Relaxed surfaces of Mo2CGe (P63/mmc)

Miller indices refer to the conventional cell with roughly a = 3.0 Å, c = 13.6 Å. A slab's termination, or an adsorbate's site, needn't be the most stable one. Unless it was free, the lattice is the bulk crystal's, which may come from another functional.

A (0001) slab (2 C, 2 Ge and 4 Mo atoms), relaxed in r2SCAN with the first 3 atoms held:
8
Lattice="2.8943 0 0 -1.4472 2.5066 0 0 0 26.8234" pbc="T T F"
C 1.447 0.836 10.911
Mo 0 1.671 12.291
Ge 0 0 14.532
Ge 0 0 7.24
Mo 0 1.671 9.538
Mo 1.447 0.836 16.789
C 0 1.671 18.175
Mo 1.447 0.836 19.521

A (0001) slab (8 C, 8 Ge and 16 Mo atoms), relaxed in r2SCAN:
32
Lattice="5.0131 0 0 0 5.7887 0 0 0 29.0647" pbc="T T F"
Ge 4.674 2.63 7.426
Ge 1.242 4.434 7.449
Mo 4.282 1.311 9.53
Mo 1.779 2.748 9.457
Mo 4.266 4.294 9.49
Mo 1.805 5.73 9.522
C 3.452 2.794 10.841
C 0.929 4.223 10.82
C 0.915 1.345 10.887
C 3.414 5.662 10.944
Mo 1.786 2.797 12.228
Mo 4.29 4.207 12.248
Mo 4.276 1.345 12.267
Mo 1.756 5.663 12.277
Ge 0.001 0.105 14.507
Ge 2.468 1.558 14.497
Ge 0.01 2.986 14.506
Ge 2.542 4.418 14.498
Mo 3.243 0.313 16.733
Mo 0.735 4.63 16.729
Mo 0.716 1.756 16.77
Mo 3.213 3.177 16.757
C 1.585 0.288 18.114
C 4.096 4.604 18.06
C 4.059 1.739 18.16
C 1.571 3.167 18.185
Mo 3.231 0.256 19.471
Mo 0.721 1.689 19.54
Mo 3.249 3.232 19.519
Mo 0.693 4.673 19.483
Ge 1.25 3.373 21.55
Ge 2.815 1.559 21.582
